Relaxed structures from a DFT study of B substituting for Si at the coincidence interface of Si-terminated CoSi2(111) with N-terminated WC-type TaN(0001)

They can include metastable forms and reference structures, such as a clean host or a free molecule. Learned potentials proposed many of the starting structures, and made any amorphous part.

A periodic cell (BCo35N48Si69Ta36), relaxed in r2SCAN with the first 45 atoms held:
189
Lattice="9.3964 3.255 0 -7.5171 6.51 0 -0.7754 0.2275 25.0582" pbc="T T T"
Ta 1.243 6.477 20.294
Ta -1.62 7.061 20.345
Ta -4.402 7.584 20.32
Ta 0.317 9.251 20.282
Ta 0.34 1.654 20.4
Ta -2.516 2.176 20.389
Ta 5.021 3.206 20.403
Ta 2.19 3.766 20.399
Ta -0.641 4.386 20.411
Ta -3.502 4.877 20.402
Ta -6.312 5.417 20.385
Ta 4.037 5.917 20.4
N -1.221 1.073 21.616
N 5.325 4.849 21.649
N 1.466 8.096 21.562
N -2.223 3.815 21.657
N -5.101 4.271 21.656
N -0.349 6.086 21.668
N -5.903 7.038 21.727
N -1.121 8.677 21.718
N 3.455 2.626 21.77
N 0.604 3.313 21.799
N 2.375 5.402 21.755
N -3.159 6.54 21.75
Si 0.085 7.573 22.545
Si -4.241 7.507 22.83
Si 1.646 4.193 22.98
Si -0.588 0.895 23.198
Si -2.207 4.074 23.346
Si 5.314 4.475 23.313
Si 3.679 7.435 23.266
Co -2.213 6.383 23.612
Co -6.064 6.495 23.664
Co 6.92 2.899 23.793
Co 3.489 3.047 23.754
Co 1.75 6.306 23.801
Co -0.223 3.015 23.899
Co -4.011 3.235 24.411
Si -0.274 5.268 24.539
Si -4.089 5.486 24.519
Si 1.522 8.485 24.531
Si -2.158 1.924 24.7
Si 1.625 2.029 24.684
Si 3.479 5.184 24.723
Si -2.314 8.387 24.719
Si -5.231 6.021 0.989
Si -1.398 5.986 0.987
Si 2.33 5.996 1.032
Si 0.466 2.728 1.11
Si 4.202 2.742 1.094
Si 0.397 9.207 1.051
Si 6.045 5.868 1.448
Co -3.324 4.859 1.687
Co 0.445 4.909 1.783
Co 2.304 8.159 1.765
Co -1.417 1.591 1.893
Co 2.348 1.618 1.866
Co 4.144 4.861 1.936
Co -1.471 8.103 1.883
Si 0.47 0.527 2.619
Si -1.416 3.816 2.599
Si 2.274 3.779 2.648
Si 0.437 7.051 2.623
Si 4.15 7.078 2.635
Si 6.064 3.725 2.695
Si -3.331 6.997 2.65
Si -3.353 4.825 4.088
Si 0.422 4.839 4.122
Si 2.297 8.079 4.114
Si -1.47 1.545 4.19
Si 2.316 1.559 4.168
Si 4.17 4.814 4.215
Si -1.463 8.051 4.189
Co 0.427 0.456 4.9
Co 2.295 3.736 4.931
Co -1.479 3.751 4.866
Co 0.442 6.985 4.927
Co 4.163 6.999 4.932
Co 6.036 3.711 4.968
Co -3.341 6.955 4.954
Si 0.403 2.643 5.6
Si 4.157 2.619 5.739
Si -5.228 5.888 5.729
Si -1.444 5.894 5.704
Si 2.294 5.886 5.742
Si 6.054 5.905 5.677
Si 0.419 9.143 5.689
Si 0.41 0.401 7.175
Si 6.015 3.649 7.244
Si -1.441 3.688 7.152
Si 2.291 3.672 7.214
Si -3.359 6.944 7.247
Si 0.435 6.943 7.226
Si 4.133 6.901 7.238
Co 0.42 2.567 7.861
Co -1.409 5.843 8.035
Co 6.079 5.82 7.979
Co 0.413 9.121 7.994
Co 4.113 2.581 8.098
Co -5.272 5.831 8.07
Co 2.263 5.782 8.104
Si -3.337 4.736 8.537
Si -1.391 1.539 8.737
Si 2.204 1.518 8.827
Si 4.208 4.763 8.839
Si 2.218 7.952 8.822
Si -1.482 8.069 8.788
Si 0.404 4.595 8.886
B 0.425 2.447 9.819
Si 6.16 5.817 10.234
Si -1.65 5.999 10.229
Si 0.372 9.207 10.218
Si -5.538 5.866 10.335
Si 4.109 2.622 10.38
Si 2.281 5.617 10.374
Co -3.503 4.845 10.687
Co -1.047 1.662 11.004
Co 1.778 1.499 11.092
Co -1.445 8.156 11.139
Co 0.519 3.861 11.206
Co 4.379 4.803 11.165
Co 1.914 7.774 11.155
Si -1.705 3.823 11.626
Si -3.537 6.959 11.593
Si 4.093 7.05 11.634
Si 0.213 6.244 11.651
Si 6.422 3.789 12.15
Si 2.495 3.86 12.219
Si -7.393 6.545 12.208
N -1.292 1.039 13.014
N 5.345 4.798 13.139
N 1.615 8.249 13.144
N -1.269 8.774 13.134
N 0.685 3.373 13.249
N -3.203 6.583 13.236
N -6.055 7.133 13.168
N 3.346 2.795 13.339
N -2.172 3.827 13.267
N -5.035 4.303 13.258
N 2.505 5.324 13.33
N -0.271 6.048 13.278
Ta 0.275 1.7 14.539
Ta -2.509 2.196 14.526
Ta -0.628 4.387 14.54
Ta -3.46 4.907 14.515
Ta -6.248 5.444 14.543
Ta 4.087 5.948 14.547
Ta 1.293 6.554 14.529
Ta -1.587 7.098 14.489
Ta -4.447 7.628 14.535
Ta 0.305 9.23 14.519
Ta 4.975 3.248 14.559
Ta 2.162 3.817 14.712
N -1.272 1.109 16.015
N -2.21 3.816 16.008
N -5.018 4.343 16.012
N 5.319 4.885 16.029
N -0.314 5.999 15.999
N -3.152 6.529 15.99
N -5.981 7.082 16.021
N 1.565 8.161 16
N -1.265 8.691 15.999
N 3.434 2.714 16.075
N 0.584 3.274 16.068
N 2.51 5.454 16.065
Ta -6.276 5.435 17.449
Ta 1.24 6.524 17.438
Ta -1.585 7.061 17.427
Ta -4.403 7.597 17.45
Ta 0.301 9.239 17.425
Ta 0.29 1.643 17.467
Ta -2.521 2.186 17.461
Ta 5.002 3.262 17.47
Ta 2.176 3.805 17.509
Ta -0.653 4.358 17.469
Ta -3.464 4.889 17.453
Ta 4.066 5.975 17.475
N 1.554 8.143 18.844
N -1.257 1.111 18.881
N 3.443 2.711 18.906
N 0.605 3.274 18.924
N -2.214 3.817 18.916
N -5.041 4.338 18.909
N 5.315 4.874 18.916
N 2.496 5.417 18.895
N -0.341 5.984 18.867
N -3.155 6.503 18.878
N -5.978 7.052 18.893
N -1.265 8.68 18.866

A periodic cell (BCo35N48Si69Ta36), relaxed in r2SCAN with the first 45 atoms held:
189
Lattice="9.3964 3.255 0 -7.5171 6.51 0 -0.7754 0.2275 25.0582" pbc="T T T"
Ta 1.243 6.477 20.294
Ta -1.62 7.061 20.345
Ta -4.402 7.584 20.32
Ta 0.317 9.251 20.282
Ta 0.34 1.654 20.4
Ta -2.516 2.176 20.389
Ta 5.021 3.206 20.403
Ta 2.19 3.766 20.399
Ta -0.641 4.386 20.411
Ta -3.502 4.877 20.402
Ta -6.312 5.417 20.385
Ta 4.037 5.917 20.4
N -1.221 1.073 21.616
N 5.325 4.849 21.649
N 1.466 8.096 21.562
N -2.223 3.815 21.657
N -5.101 4.271 21.656
N -0.349 6.086 21.668
N -5.903 7.038 21.727
N -1.121 8.677 21.718
N 3.455 2.626 21.77
N 0.604 3.313 21.799
N 2.375 5.402 21.755
N -3.159 6.54 21.75
Si 0.085 7.573 22.545
Si -4.241 7.507 22.83
Si 1.646 4.193 22.98
Si -0.588 0.895 23.198
Si -2.207 4.074 23.346
Si 5.314 4.475 23.313
Si 3.679 7.435 23.266
Co -2.213 6.383 23.612
Co -6.064 6.495 23.664
Co 6.92 2.899 23.793
Co 3.489 3.047 23.754
Co 1.75 6.306 23.801
Co -0.223 3.015 23.899
Co -4.011 3.235 24.411
Si -0.274 5.268 24.539
Si -4.089 5.486 24.519
Si 1.522 8.485 24.531
Si -2.158 1.924 24.7
Si 1.625 2.029 24.684
Si 3.479 5.184 24.723
Si -2.314 8.387 24.719
Si -5.224 6.019 0.997
Si -1.392 5.981 0.991
Si 2.334 5.993 1.038
Si 0.47 2.721 1.117
Si 4.202 2.74 1.1
Si 0.401 9.202 1.053
Si 6.055 5.86 1.452
Co -3.31 4.852 1.694
Co 0.45 4.902 1.792
Co 2.311 8.159 1.769
Co -1.407 1.58 1.906
Co 2.35 1.615 1.879
Co 4.146 4.858 1.944
Co -1.471 8.098 1.883
Si -1.406 3.801 2.626
Si 0.443 7.048 2.618
Si 4.159 7.074 2.644
Si 0.478 0.521 2.655
Si 6.068 3.72 2.702
Si 2.279 3.772 2.678
Si -3.327 6.987 2.661
Si -3.331 4.806 4.106
Si 0.436 4.82 4.138
Si 2.305 8.081 4.122
Si -1.443 1.527 4.211
Si 2.32 1.553 4.19
Si 4.164 4.808 4.229
Si -1.466 8.044 4.191
Co -1.444 3.716 4.908
Co 0.447 6.979 4.913
Co 4.169 7.002 4.941
Co 0.45 0.449 4.957
Co 2.293 3.718 4.98
Co 6.041 3.706 4.974
Co -3.342 6.94 4.965
Si 0.431 2.611 5.732
Si -1.431 5.881 5.686
Si 2.297 5.884 5.749
Si 6.057 5.891 5.678
Si 0.427 9.136 5.694
Si 4.166 2.608 5.763
Si -5.216 5.876 5.794
Si 0.44 0.397 7.246
Si -1.407 3.628 7.193
Si 4.11 6.909 7.242
Si 0.437 6.956 7.207
Si 2.297 3.649 7.272
Si 6.026 3.637 7.255
Si -3.335 6.944 7.25
Co -1.388 5.83 7.998
Co 6.027 5.812 7.972
Co 0.42 9.112 7.986
Co 0.442 2.533 8.065
Co 4.161 2.558 8.122
Co 2.244 5.806 8.102
Co -5.231 5.818 8.197
Si -3.264 4.722 8.429
Si -1.485 1.509 8.789
Si 4.13 4.741 8.843
Si -1.451 7.993 8.804
Si 2.314 1.501 8.936
Si 0.405 4.661 8.884
Si 2.201 7.959 8.871
Si 6.016 5.765 10.23
Si 0.332 9.187 10.195
Si 0.417 2.43 10.309
Si -1.425 5.787 10.268
Si 4.188 2.576 10.421
Si 2.133 5.742 10.407
Si -5.563 5.911 10.428
Co -3.573 4.821 10.531
Co 4.176 4.833 11.144
Co -1.288 7.932 11.124
Co -1.504 1.468 11.151
Co 1.802 7.845 11.233
Co 0.268 4.427 11.304
Co 2.288 1.433 11.46
Si -1.878 3.732 11.615
Si -3.29 6.777 11.584
Si 4.067 7.081 11.64
B 0.006 6.479 11.807
Si 6.02 3.675 11.98
Si 2.298 3.921 12.216
Si -7.478 6.618 12.253
N -1.203 1.103 13.126
N -6.053 7.127 13.143
N -1.272 8.799 13.113
N 3.276 2.785 13.244
N 0.682 3.412 13.242
N 5.297 4.805 13.163
N -0.236 6.068 13.15
N 1.601 8.286 13.17
N -2.199 3.835 13.282
N -5.047 4.303 13.271
N 2.492 5.34 13.343
N -3.156 6.528 13.262
Ta 0.294 1.722 14.543
Ta -2.515 2.182 14.51
Ta 4.95 3.238 14.542
Ta -0.628 4.395 14.513
Ta -3.469 4.899 14.53
Ta -6.25 5.45 14.547
Ta 1.288 6.579 14.485
Ta -1.578 7.104 14.475
Ta -4.441 7.62 14.511
Ta 0.287 9.258 14.517
Ta 4.073 5.943 14.553
Ta 2.167 3.82 14.709
N -1.271 1.118 16.007
N -2.207 3.813 16.001
N -5.024 4.343 16.017
N 5.313 4.881 16.02
N -0.315 6.004 15.971
N -3.149 6.529 15.983
N -5.974 7.086 16.016
N 1.561 8.166 15.995
N -1.272 8.695 15.987
N 3.428 2.707 16.062
N 0.587 3.289 16.064
N 2.504 5.455 16.063
Ta -6.278 5.437 17.447
Ta 1.237 6.528 17.428
Ta -1.584 7.063 17.419
Ta -4.402 7.597 17.445
Ta 0.298 9.243 17.421
Ta 0.291 1.647 17.466
Ta -2.522 2.188 17.456
Ta 5 3.263 17.462
Ta 2.176 3.808 17.506
Ta -0.654 4.362 17.46
Ta -3.464 4.889 17.455
Ta 4.064 5.975 17.474
N 1.552 8.144 18.84
N -1.258 1.113 18.879
N 3.443 2.711 18.903
N 0.604 3.276 18.921
N -2.214 3.817 18.914
N -5.042 4.338 18.908
N 5.315 4.873 18.914
N 2.494 5.419 18.893
N -0.342 5.985 18.863
N -3.154 6.504 18.876
N -5.978 7.054 18.892
N -1.267 8.68 18.861

A periodic cell (BCo35N48Si69Ta36), relaxed in r2SCAN with the first 45 atoms held:
189
Lattice="9.3964 3.255 0 -7.5171 6.51 0 -0.7754 0.2275 25.0582" pbc="T T T"
Ta 1.243 6.477 20.294
Ta -1.62 7.061 20.345
Ta -4.402 7.584 20.32
Ta 0.317 9.251 20.282
Ta 0.34 1.654 20.4
Ta -2.516 2.176 20.389
Ta 5.021 3.206 20.403
Ta 2.19 3.766 20.399
Ta -0.641 4.386 20.411
Ta -3.502 4.877 20.402
Ta -6.312 5.417 20.385
Ta 4.037 5.917 20.4
N -1.221 1.073 21.616
N 5.325 4.849 21.649
N 1.466 8.096 21.562
N -2.223 3.815 21.657
N -5.101 4.271 21.656
N -0.349 6.086 21.668
N -5.903 7.038 21.727
N -1.121 8.677 21.718
N 3.455 2.626 21.77
N 0.604 3.313 21.799
N 2.375 5.402 21.755
N -3.159 6.54 21.75
Si 0.085 7.573 22.545
Si -4.241 7.507 22.83
Si 1.646 4.193 22.98
Si -0.588 0.895 23.198
Si -2.207 4.074 23.346
Si 5.314 4.475 23.313
Si 3.679 7.435 23.266
Co -2.213 6.383 23.612
Co -6.064 6.495 23.664
Co 6.92 2.899 23.793
Co 3.489 3.047 23.754
Co 1.75 6.306 23.801
Co -0.223 3.015 23.899
Co -4.011 3.235 24.411
Si -0.274 5.268 24.539
Si -4.089 5.486 24.519
Si 1.522 8.485 24.531
Si -2.158 1.924 24.7
Si 1.625 2.029 24.684
Si 3.479 5.184 24.723
Si -2.314 8.387 24.719
Si -1.389 6.016 0.991
Si 2.336 6.032 1.039
Si -5.217 6.054 0.996
Si 0.465 2.761 1.114
Si 4.198 2.776 1.1
Si 0.403 9.238 1.054
Si 6.061 5.91 1.459
Co -3.298 4.902 1.705
Co 0.449 4.942 1.79
Co 2.32 8.206 1.773
Co -1.409 1.618 1.912
Co 2.342 1.655 1.877
Co 4.151 4.903 1.947
Co -1.472 8.148 1.882
Si -1.403 3.84 2.645
Si 0.449 7.101 2.593
Si 4.171 7.129 2.64
Si 0.474 0.571 2.679
Si 2.28 3.819 2.675
Si 6.068 3.773 2.725
Si -3.33 7.05 2.654
Si -3.314 4.896 4.104
Si 0.434 4.894 4.13
Si 2.328 8.181 4.128
Si -1.449 1.607 4.219
Si 2.304 1.642 4.182
Si 4.167 4.892 4.234
Si -1.465 8.155 4.189
Co -1.443 3.781 4.939
Co 0.459 7.081 4.867
Co 4.211 7.103 4.93
Co 0.443 0.558 5.007
Co 2.279 3.792 4.979
Co 6.041 3.808 5.02
Co -3.356 7.058 4.955
Si -1.426 5.989 5.577
Si 2.32 5.995 5.669
Si 0.425 9.232 5.719
Si 0.428 2.705 5.802
Si 4.164 2.724 5.782
Si -5.222 5.983 5.793
Si 6.059 5.976 5.765
Si -1.442 3.723 7.219
Si -3.396 7.128 7.239
Si 0.465 7.09 7.154
Si 4.162 7.053 7.211
Si 0.42 0.542 7.313
Si 2.292 3.761 7.255
Si 6.032 3.793 7.31
Co -1.442 6.01 7.819
Co 2.339 5.954 7.962
Co 0.416 9.197 8.033
Co 0.417 2.701 8.241
Co 4.117 2.732 8.175
Co -5.248 5.941 8.214
Co 6.016 5.971 8.161
Si -3.258 4.942 8.381
Si 0.416 4.958 8.495
Si -1.497 8.103 8.774
Si -1.494 1.551 8.878
Si 4.114 4.885 8.928
Si 2.242 8.048 8.864
Si 2.298 1.588 9.011
Si -1.571 5.821 10.094
Si 2.177 5.82 10.241
Si 0.342 9.037 10.273
Si 5.991 5.665 10.412
Si 0.398 2.311 10.524
Si 4.103 2.712 10.467
Co -3.603 4.663 10.48
Si -5.507 5.927 10.49
Co 0.28 4.528 10.607
Co -1.532 7.979 11.069
Co -1.54 1.344 11.199
Co 2.059 7.862 11.229
Co 2.414 1.539 11.541
Co 4.006 5.176 11.48
Si -1.733 3.716 11.572
Si -3.323 6.627 11.597
Si 0.163 6.514 11.659
B 4.291 7.4 11.814
Si 5.953 3.621 11.981
Si 1.912 3.837 12.165
Si -7.463 6.612 12.266
N 5.287 4.782 13.149
N -1.294 8.75 13.112
N -1.209 1.057 13.176
N 3.242 2.705 13.21
N -2.139 3.808 13.245
N -5.033 4.316 13.2
N 2.491 5.284 13.18
N -6.061 7.094 13.187
N 1.612 8.259 13.158
N -0.282 6.031 13.254
N -3.161 6.467 13.279
N 0.664 3.313 13.351
Ta -2.517 2.161 14.499
Ta 4.931 3.216 14.532
Ta -0.625 4.377 14.55
Ta -3.449 4.86 14.525
Ta -6.248 5.42 14.547
Ta 4.068 5.913 14.491
Ta 1.283 6.542 14.498
Ta -1.587 7.082 14.504
Ta -4.442 7.593 14.517
Ta 0.279 9.219 14.517
Ta 0.29 1.682 14.584
Ta 2.176 3.797 14.682
N -1.28 1.095 16.012
N -2.206 3.791 16.008
N -5.022 4.318 15.996
N 5.303 4.87 15.999
N 2.509 5.443 16.032
N -0.316 5.989 15.996
N -3.151 6.503 15.992
N -5.975 7.06 16.026
N 1.561 8.145 15.993
N -1.281 8.682 15.995
N 3.424 2.689 16.051
N 0.601 3.269 16.082
Ta -6.278 5.42 17.446
Ta 1.239 6.514 17.427
Ta -1.587 7.051 17.428
Ta -4.404 7.582 17.448
Ta 0.294 9.228 17.422
Ta 0.29 1.632 17.476
Ta -2.526 2.173 17.453
Ta 4.997 3.252 17.457
Ta 2.178 3.797 17.499
Ta -0.653 4.347 17.47
Ta -3.465 4.873 17.453
Ta 4.062 5.963 17.457
N 1.552 8.136 18.841
N -1.261 1.105 18.881
N 3.442 2.705 18.902
N 0.607 3.27 18.924
N -2.216 3.808 18.915
N -5.043 4.329 18.906
N 5.312 4.867 18.909
N 2.495 5.412 18.89
N -0.341 5.978 18.867
N -3.156 6.494 18.878
N -5.978 7.044 18.895
N -1.268 8.675 18.863

A periodic cell (BCo35N48Si69Ta36), relaxed in r2SCAN with the first 45 atoms held:
189
Lattice="9.3964 3.255 0 -7.5171 6.51 0 -0.7754 0.2275 25.0582" pbc="T T T"
Ta 1.243 6.477 20.294
Ta -1.62 7.061 20.345
Ta -4.402 7.584 20.32
Ta 0.317 9.251 20.282
Ta 0.34 1.654 20.4
Ta -2.516 2.176 20.389
Ta 5.021 3.206 20.403
Ta 2.19 3.766 20.399
Ta -0.641 4.386 20.411
Ta -3.502 4.877 20.402
Ta -6.312 5.417 20.385
Ta 4.037 5.917 20.4
N -1.221 1.073 21.616
N 5.325 4.849 21.649
N 1.466 8.096 21.562
N -2.223 3.815 21.657
N -5.101 4.271 21.656
N -0.349 6.086 21.668
N -5.903 7.038 21.727
N -1.121 8.677 21.718
N 3.455 2.626 21.77
N 0.604 3.313 21.799
N 2.375 5.402 21.755
N -3.159 6.54 21.75
Si 0.085 7.573 22.545
Si -4.241 7.507 22.83
Si 1.646 4.193 22.98
Si -0.588 0.895 23.198
Si -2.207 4.074 23.346
Si 5.314 4.475 23.313
Si 3.679 7.435 23.266
Co -2.213 6.383 23.612
Co -6.064 6.495 23.664
Co 6.92 2.899 23.793
Co 3.489 3.047 23.754
Co 1.75 6.306 23.801
Co -0.223 3.015 23.899
Co -4.011 3.235 24.411
Si -0.274 5.268 24.539
Si -4.089 5.486 24.519
Si 1.522 8.485 24.531
Si -2.158 1.924 24.7
Si 1.625 2.029 24.684
Si 3.479 5.184 24.723
Si -2.314 8.387 24.719
Si -1.374 6.043 0.996
Si -5.201 6.087 1
Si 2.355 6.067 1.038
Si 0.486 2.804 1.109
Si 4.223 2.807 1.097
Si 0.427 9.272 1.054
Si 6.087 5.96 1.464
Co -3.287 4.944 1.715
Co 0.471 4.984 1.798
Co 2.339 8.238 1.778
Co -1.386 1.667 1.901
Co 2.369 1.702 1.873
Co 4.179 4.944 1.939
Co -1.438 8.184 1.882
Si 0.503 0.619 2.646
Si -3.301 7.098 2.639
Si 0.477 7.141 2.623
Si 6.101 3.82 2.705
Si -1.378 3.893 2.651
Si 2.307 3.872 2.673
Si 4.193 7.17 2.658
Si -3.271 4.976 4.116
Si 0.479 4.984 4.143
Si 2.374 8.244 4.133
Si -1.395 1.716 4.204
Si 2.362 1.736 4.182
Si 4.225 4.987 4.229
Si -1.389 8.236 4.193
Co 0.488 0.645 4.942
Co -1.398 3.889 4.943
Co -3.273 7.146 4.922
Co 0.516 7.153 4.916
Co 2.34 3.909 4.976
Co 6.111 3.913 4.984
Co 4.256 7.173 4.958
Si 4.233 2.826 5.726
Si -5.155 6.088 5.719
Si -1.375 6.076 5.659
Si 0.488 9.323 5.696
Si -3.271 2.826 5.785
Si 0.485 2.812 5.755
Si 2.376 6.081 5.76
Si 0.473 0.66 7.232
Si -1.335 3.879 7.238
Si -3.264 7.239 7.201
Si 0.541 7.18 7.217
Si 4.239 7.174 7.249
Si 2.372 3.942 7.271
Si 6.128 3.946 7.261
Co -1.338 6.106 7.938
Co -5.162 6.142 8.045
Co 0.474 9.343 7.991
Co 0.532 2.807 8.107
Co 4.256 2.88 8.055
Co 2.392 6.109 8.116
Co -3.252 2.842 8.181
Si -3.231 5.087 8.441
Si 0.507 4.99 8.815
Si -1.403 8.248 8.78
Si 2.36 8.283 8.829
Si -1.317 1.701 8.87
Si 2.431 1.79 8.893
Si 4.224 5.027 8.921
Si -1.379 6.097 10.205
Si 0.399 9.24 10.201
Si 4.322 2.922 10.296
Si -5.203 6.177 10.313
Si 0.602 2.739 10.414
Si 6.215 5.78 10.412
Si 2.33 6.113 10.416
Co -3.299 4.798 10.549
Co 0.371 4.984 11.081
Co -1.411 8.254 11.147
Co -1.083 1.429 11.241
Co 2.271 8.477 11.159
Co 2.656 1.827 11.323
Co 4.307 5.021 11.4
Si -1.54 3.797 11.646
Si -3.184 6.819 11.609
Si 4.259 7.287 11.589
B 0.969 0.609 11.804
Si 0.408 7.138 11.975
Si 2.022 3.839 12.234
Si 6.463 3.788 12.24
N 5.305 4.769 13.145
N 1.467 8.061 13.118
N -1.301 8.729 13.12
N -1.407 1.047 13.171
N 3.268 2.697 13.232
N -0.243 5.987 13.177
N -6.088 7.078 13.157
N -2.148 3.791 13.263
N -5.027 4.301 13.266
N 2.491 5.248 13.276
N -3.166 6.487 13.277
N 0.688 3.287 13.351
Ta 0.224 1.628 14.496
Ta -2.548 2.176 14.548
Ta 4.928 3.2 14.537
Ta -3.464 4.86 14.528
Ta -6.315 5.394 14.476
Ta 4.061 5.909 14.517
Ta 1.283 6.471 14.547
Ta -1.584 7.047 14.501
Ta -4.446 7.571 14.503
Ta 0.284 9.191 14.515
Ta -0.623 4.357 14.557
Ta 2.169 3.765 14.718
N -1.292 1.08 16.006
N -2.213 3.791 16.019
N -5.042 4.318 15.99
N 5.291 4.856 16.022
N -0.328 5.963 16.012
N -3.16 6.494 15.991
N -6.003 7.042 15.974
N 1.547 8.124 15.986
N -1.284 8.66 15.999
N 3.424 2.668 16.059
N 0.58 3.24 16.073
N 2.505 5.412 16.067
Ta -6.289 5.412 17.427
Ta 1.232 6.501 17.44
Ta -1.595 7.039 17.431
Ta -4.416 7.568 17.438
Ta 0.288 9.216 17.421
Ta 0.282 1.616 17.456
Ta -2.533 2.164 17.463
Ta 4.992 3.239 17.462
Ta 2.17 3.779 17.509
Ta -0.66 4.333 17.474
Ta -3.476 4.867 17.454
Ta 4.055 5.955 17.468
N 1.551 8.131 18.839
N -1.262 1.099 18.877
N 3.439 2.696 18.903
N 0.602 3.259 18.922
N -2.221 3.805 18.918
N -5.05 4.327 18.904
N 5.308 4.861 18.913
N 2.492 5.403 18.894
N -0.345 5.97 18.871
N -3.162 6.49 18.876
N -5.983 7.037 18.887
N -1.27 8.668 18.865

A periodic cell (BCo35N48Si69Ta36), relaxed in r2SCAN with the first 45 atoms held:
189
Lattice="9.3964 3.255 0 -7.5171 6.51 0 -0.7754 0.2275 25.0582" pbc="T T T"
Ta 1.243 6.477 20.294
Ta -1.62 7.061 20.345
Ta -4.402 7.584 20.32
Ta 0.317 9.251 20.282
Ta 0.34 1.654 20.4
Ta -2.516 2.176 20.389
Ta 5.021 3.206 20.403
Ta 2.19 3.766 20.399
Ta -0.641 4.386 20.411
Ta -3.502 4.877 20.402
Ta -6.312 5.417 20.385
Ta 4.037 5.917 20.4
N -1.221 1.073 21.616
N 5.325 4.849 21.649
N 1.466 8.096 21.562
N -2.223 3.815 21.657
N -5.101 4.271 21.656
N -0.349 6.086 21.668
N -5.903 7.038 21.727
N -1.121 8.677 21.718
N 3.455 2.626 21.77
N 0.604 3.313 21.799
N 2.375 5.402 21.755
N -3.159 6.54 21.75
Si 0.085 7.573 22.545
Si -4.241 7.507 22.83
Si 1.646 4.193 22.98
Si -0.588 0.895 23.198
Si -2.207 4.074 23.346
Si 5.314 4.475 23.313
Si 3.679 7.435 23.266
Co -2.213 6.383 23.612
Co -6.064 6.495 23.664
Co 6.92 2.899 23.793
Co 3.489 3.047 23.754
Co 1.75 6.306 23.801
Co -0.223 3.015 23.899
Co -4.011 3.235 24.411
Si -0.274 5.268 24.539
Si -4.089 5.486 24.519
Si 1.522 8.485 24.531
Si -2.158 1.924 24.7
Si 1.625 2.029 24.684
Si 3.479 5.184 24.723
Si -2.314 8.387 24.719
Si -1.401 6.021 0.989
Si 2.322 6.034 1.036
Si -5.227 6.054 0.993
Si 0.455 2.769 1.11
Si 4.19 2.78 1.095
Si 0.396 9.245 1.053
Si 6.038 5.914 1.456
Co -3.312 4.901 1.701
Co 0.43 4.947 1.792
Co 2.309 8.207 1.772
Co -1.426 1.633 1.9
Co 2.331 1.661 1.868
Co 4.134 4.903 1.94
Co -1.479 8.155 1.877
Si -3.34 7.051 2.624
Si 0.436 7.105 2.594
Si 4.154 7.128 2.644
Si 0.457 0.578 2.651
Si -1.422 3.846 2.654
Si 2.261 3.825 2.664
Si 6.055 3.781 2.714
Si -3.337 4.896 4.095
Si 0.401 4.905 4.131
Si 2.307 8.186 4.124
Si -1.48 1.631 4.201
Si 2.281 1.652 4.171
Si 4.14 4.9 4.22
Si -1.484 8.172 4.181
Co -3.371 7.056 4.904
Co 0.431 7.092 4.87
Co 4.191 7.095 4.938
Co 0.403 0.582 4.963
Co -1.478 3.79 4.962
Co 2.251 3.809 4.96
Co 6.022 3.837 5.005
Si -1.459 6.005 5.588
Si 4.143 2.723 5.718
Si -5.253 6 5.728
Si 2.287 6.005 5.66
Si 0.403 9.245 5.696
Si 0.399 2.723 5.79
Si 6.034 5.989 5.8
Si -1.48 3.736 7.242
Si 2.263 3.773 7.229
Si -3.421 7.105 7.186
Si 0.409 7.103 7.16
Si 4.152 7.068 7.217
Si 0.361 0.575 7.26
Si 6.016 3.829 7.282
Co -1.501 5.994 7.84
Co 2.292 5.981 7.955
Co 0.361 9.232 8.002
Co 4.115 2.712 8.053
Co -5.319 5.995 8.079
Co 0.414 2.716 8.233
Co 6.029 5.99 8.29
Si -3.365 4.984 8.462
Si 0.379 4.968 8.493
Si 4.093 4.859 8.703
Si -1.533 8.094 8.762
Si 2.202 8.089 8.822
Si -1.473 1.564 8.894
Si 2.325 1.611 8.943
Si -1.511 5.748 10.109
Si 0.276 9.073 10.233
B -2.825 2.491 10.265
Si 4.223 2.766 10.342
Si 2.33 5.832 10.28
Si -5.385 5.934 10.349
Si 0.493 2.304 10.519
Co -3.464 4.396 10.521
Co 0.436 4.53 10.618
Co 4.747 5.199 10.803
Co -1.531 7.915 11.052
Co -1.464 1.365 11.22
Co 2.002 7.927 11.16
Co 2.544 1.566 11.441
Si -1.588 3.644 11.581
Si -3.292 6.499 11.582
Si 0.206 6.502 11.665
Si 4.052 7.128 11.675
Si 6.003 3.61 11.968
Si 1.985 3.874 12.233
Si -7.417 6.592 12.283
N 5.333 4.802 13.127
N -1.292 8.741 13.094
N -1.189 1.045 13.162
N 3.257 2.742 13.161
N -2.12 3.794 13.225
N -6.03 7.081 13.189
N 1.622 8.248 13.157
N -5.041 4.295 13.293
N 2.462 5.31 13.283
N -0.271 6.031 13.259
N -3.162 6.455 13.274
N 0.684 3.314 13.354
Ta -2.507 2.154 14.487
Ta 4.944 3.227 14.508
Ta -3.445 4.852 14.53
Ta 4.073 5.905 14.52
Ta 1.281 6.535 14.526
Ta -1.586 7.084 14.498
Ta -4.432 7.601 14.5
Ta 0.287 9.217 14.513
Ta 0.304 1.678 14.581
Ta -0.62 4.376 14.55
Ta -6.243 5.416 14.57
Ta 2.176 3.797 14.711
N -1.271 1.092 16.01
N -2.2 3.79 16.008
N -5.016 4.317 16.018
N 5.314 4.866 16.006
N -0.317 5.987 16.002
N -3.149 6.502 15.988
N -5.965 7.063 16.027
N 1.563 8.147 16.006
N -1.277 8.682 15.988
N 3.438 2.686 16.05
N 0.601 3.267 16.088
N 2.507 5.438 16.058
Ta 1.24 6.514 17.438
Ta -1.586 7.051 17.427
Ta -4.398 7.582 17.445
Ta 0.297 9.228 17.422
Ta 0.294 1.631 17.477
Ta -2.521 2.172 17.451
Ta 5.002 3.251 17.453
Ta 2.182 3.794 17.508
Ta -0.651 4.346 17.473
Ta -3.461 4.873 17.455
Ta -6.274 5.421 17.453
Ta 4.067 5.961 17.468
N 1.553 8.136 18.845
N -1.259 1.105 18.881
N 3.446 2.703 18.903
N 0.608 3.268 18.926
N -2.213 3.807 18.917
N -5.04 4.328 18.909
N 5.316 4.865 18.91
N 2.497 5.411 18.895
N -0.341 5.977 18.869
N -3.154 6.495 18.878
N -5.975 7.045 18.896
N -1.267 8.675 18.863
